Relaxed structures from a DFT study of a regular C-C bond near the interface of SiO2 on the polar faces of 4H-SiC (model 4)

They can include metastable forms and reference structures, such as a clean host or a free molecule. Learned potentials proposed many of the starting structures, and made any amorphous part.

A reaction's end (C92H10O63Si118), relaxed in HSE06:
283
Lattice="11.0972 0 0 -0.4268 11.089 0 -0.2095 -0.4619 25.8273" pbc="T T T"
C 10.214 9.209 0.566
C 1.644 0.389 0.73
C 9.736 1.12 0.732
C 6.708 1.915 0.699
C 0.761 3.326 0.725
C 8.883 4.119 0.66
C 7.174 9.958 0.683
C 3.767 2.571 0.846
C 5.92 4.711 0.818
C 2.943 5.53 0.794
C -0.042 6.278 0.777
C 8.045 7.027 0.806
C 5.068 7.733 0.842
C 2.184 8.56 0.775
C 4.178 10.662 0.761
Si 6.315 0.147 1.267
Si 8.448 2.369 1.308
Si 1.681 6.788 1.323
Si 9.769 7.517 1.324
Si 0.804 9.742 1.326
Si 8.917 10.454 1.266
Si 3.348 0.838 1.393
Si 0.349 1.605 1.359
Si 2.477 3.814 1.371
Si 10.593 4.567 1.355
Si 7.625 5.301 1.388
Si 4.644 6.001 1.377
Si 6.769 8.236 1.394
Si 5.443 3.054 1.532
Si 3.84 8.968 1.533
C 6.35 0.126 3.202
C 0.365 1.596 3.245
C 8.47 2.347 3.219
C 10.604 4.555 3.246
C 1.664 6.789 3.233
C 9.766 7.522 3.227
C 0.796 9.723 3.227
C 8.911 10.457 3.187
C 3.355 0.844 3.279
C 2.49 3.81 3.267
C 7.624 5.29 3.273
C 4.656 6.015 3.275
C 6.775 8.254 3.274
C 5.477 3.057 3.362
C 3.809 8.985 3.363
Si 9.75 1.101 3.843
Si 1.643 0.36 3.876
Si 6.78 1.83 3.891
Si 3.759 2.571 3.921
Si 0.784 3.321 3.879
Si 8.905 4.058 3.878
Si 5.925 4.796 3.919
Si 2.933 5.539 3.874
Si -0.051 6.288 3.855
Si 8.063 7.022 3.877
Si 5.085 7.741 3.922
Si 2.076 8.497 3.895
Si 10.184 9.237 3.855
Si 7.201 9.983 3.851
Si 4.23 10.725 3.904
C 9.753 1.1 5.739
C -0.056 6.28 5.745
C 10.184 9.241 5.744
C 7.198 9.982 5.745
C 1.649 0.364 5.763
C 6.779 1.833 5.777
C 3.776 2.575 5.792
C 0.789 3.316 5.762
C 8.908 4.053 5.762
C 5.925 4.798 5.79
C 2.931 5.538 5.76
C 8.057 7.018 5.76
C 5.072 7.754 5.791
C 2.073 8.499 5.774
C 4.223 10.724 5.783
Si 8.058 0.604 6.396
Si 5.069 1.35 6.421
Si 2.07 2.093 6.407
Si 10.183 2.82 6.396
Si 7.207 3.561 6.404
Si 4.21 4.303 6.399
Si 1.221 5.043 6.381
Si 9.335 5.781 6.382
Si 6.349 6.526 6.403
Si 3.357 7.26 6.399
Si 0.364 8.006 6.386
Si 8.475 8.75 6.378
Si 5.497 9.487 6.41
Si 2.509 10.227 6.399
Si 10.609 10.966 6.381
C -0.056 -0.116 8.27
C 8.058 0.603 8.284
C 5.072 1.346 8.315
C 2.079 2.102 8.296
C 10.185 2.818 8.297
C 7.209 3.562 8.293
C 4.217 4.298 8.278
C 1.222 5.04 8.265
C 9.329 5.781 8.27
C 6.337 6.532 8.277
C 3.355 7.254 8.286
C 0.362 8.007 8.275
C 8.47 8.752 8.266
C 5.491 9.489 8.31
C 2.51 10.226 8.289
Si 1.656 0.378 8.898
Si 9.753 1.091 8.925
Si 6.79 1.834 8.918
Si 3.793 2.582 8.927
Si 0.792 3.329 8.923
Si 8.916 4.059 8.92
Si 5.923 4.805 8.887
Si 2.931 5.515 8.894
Si -0.058 6.268 8.879
Si 8.042 7.022 8.874
Si 5.056 7.761 8.918
Si 2.079 8.493 8.893
Si 10.176 9.252 8.878
Si 7.202 9.98 8.93
Si 4.207 10.714 8.952
C 5.928 4.815 10.75
C -0.053 6.268 10.748
C 8.036 7.03 10.737
C 10.176 9.258 10.748
C 1.661 0.391 10.767
C 9.744 1.082 10.824
C 6.805 1.83 10.794
C 3.822 2.582 10.822
C 0.789 3.33 10.82
C 8.921 4.066 10.819
C 2.932 5.49 10.768
C 5.046 7.762 10.811
C 2.076 8.486 10.768
C 7.195 9.984 10.831
C 4.198 10.711 10.868
Si 9.759 7.518 11.302
Si 0.797 9.744 11.337
Si 0.352 1.593 11.404
Si 5.561 3.09 11.388
Si 7.625 5.311 11.387
Si 4.624 6.019 11.389
Si 1.664 6.737 11.355
Si 6.765 8.255 11.418
Si 6.344 0.131 11.481
Si 3.353 0.888 11.475
Si 8.496 2.342 11.467
Si 2.515 3.761 11.462
Si 10.616 4.584 11.477
Si 3.751 8.974 11.485
Si 8.902 10.439 11.499
C 9.752 7.514 13.112
C 5.718 3.143 13.232
C 1.698 6.666 13.197
C 0.794 9.736 13.17
C 0.315 1.58 13.26
C 7.619 5.345 13.263
C 4.597 6.006 13.261
C 6.761 8.248 13.309
C 6.325 0.151 13.388
C 3.268 0.939 13.403
C 8.524 2.359 13.383
C 2.484 3.634 13.387
H 4.716 2.89 13.496
C 10.595 4.634 13.467
C 3.715 8.972 13.45
C 8.894 10.393 13.51
Si 8.117 7.048 13.798
Si 1.557 0.312 13.858
Si 5.921 4.85 13.863
Si 2.926 5.418 13.888
Si -0.012 6.479 13.909
Si 5.067 7.704 13.918
Si 1.883 8.401 13.914
Si 10.319 9.079 13.92
Si 9.753 1.077 13.966
Si 6.832 1.879 13.998
Si 0.706 3.296 13.953
Si 8.852 4.14 13.991
Si 7.108 9.942 14.048
Si 4.155 10.757 13.998
C 3.058 2.318 14.179
H 2.231 2.096 14.827
C 0.358 8.001 15.133
O 4.052 2.522 15.161
O 8.451 7.012 15.411
O 1.335 0.375 15.509
O 5.732 4.948 15.491
O 2.833 5.435 15.519
O 5.344 7.522 15.537
O 9.928 1.133 15.615
O 7.004 1.933 15.631
O 0.658 3.003 15.606
O 8.613 4.386 15.617
O 4.22 10.602 15.629
O 6.753 9.859 15.679
H 3.641 2.889 15.949
Si 0.315 1.489 16.163
H 0.36 8.049 16.214
Si 8.476 5.778 16.465
Si 5.639 6.231 16.488
Si 5.441 10.195 16.611
Si 2.931 5.506 17.12
Si 6.764 1.838 17.219
O 7.073 6.069 17.282
O 9.81 5.764 17.372
O 6.232 0.364 17.543
O 4.34 6.26 17.471
O 5.599 2.887 17.596
O 1.477 6.09 17.554
O 0.477 1.438 17.744
O 3.253 4.079 17.832
O 4.886 9.189 17.778
O 8.042 1.975 18.224
Si -0.006 6.217 18.225
Si 4.518 3.435 18.648
O -0.324 7.773 18.562
Si 0.225 0.876 19.231
O 10.496 10.383 19.162
Si 4.58 9.619 19.322
O 3.932 -0.268 19.462
O 3.783 2.283 19.457
O 0.047 5.256 19.547
Si -0.018 8.952 19.623
O 5.395 4.333 19.687
O 10.118 1.773 19.85
Si 8.499 1.955 19.791
O 1.58 9.014 19.778
O 5.948 10.01 20.028
O 1.6 0.969 20.078
Si 3.216 0.982 20.177
O 2.247 6.473 20.245
O 4.022 8.368 20.197
O 7.913 3.369 20.373
Si 2.526 8.025 20.636
O 7.953 0.758 20.754
Si 1.075 5.465 20.761
Si 6.445 3.895 20.856
O 8.242 9.273 20.956
O 10.562 8.479 21.082
Si 7.058 10.345 21.107
O 1.791 4.162 21.406
O 5.804 2.608 21.586
O 3.644 1.108 21.746
O 8.573 6.752 21.746
Si 9.149 8.261 21.81
O 6.556 5.14 21.875
O 0.383 6.184 22.034
O 2.142 8.207 22.213
Si 4.572 2.181 22.514
O 6.542 10.066 22.621
Si 7.487 6.106 22.763
O 3.788 3.532 22.931
Si 2.433 4.37 22.899
Si 1.378 7.022 23.03
O 2.592 5.946 23.307
O 6.63 7.375 23.386
O 9.196 8.568 23.413
Si 6.239 8.94 23.75
O 5.199 1.571 23.885
O 8.227 5.174 23.906
O 4.634 9.029 23.975
O 0.973 1.42 24.132
O 7.653 2.552 24.071
O 10.12 3.265 24.112
O 1.482 3.901 24.089
O -0.012 10.053 24.094
O 2.968 -0.345 24.167
O 0.331 7.464 24.181
Si 10.378 8.677 24.527
Si 8.649 3.734 24.596
Si 1.47 0.001 24.703
Si 0.468 2.841 24.707
Si 6.267 2.284 24.875
Si 3.461 9.623 24.901
O 7.03 9.448 25.071
O 5.742 3.838 25.245
O 2.447 8.332 25.232
H 9.537 0.671 25.461
H 2.765 5.077 25.531
H -0.252 5.804 25.511
H 7.798 6.559 25.544
H 3.626 2.118 25.581
H 4.795 7.281 25.578
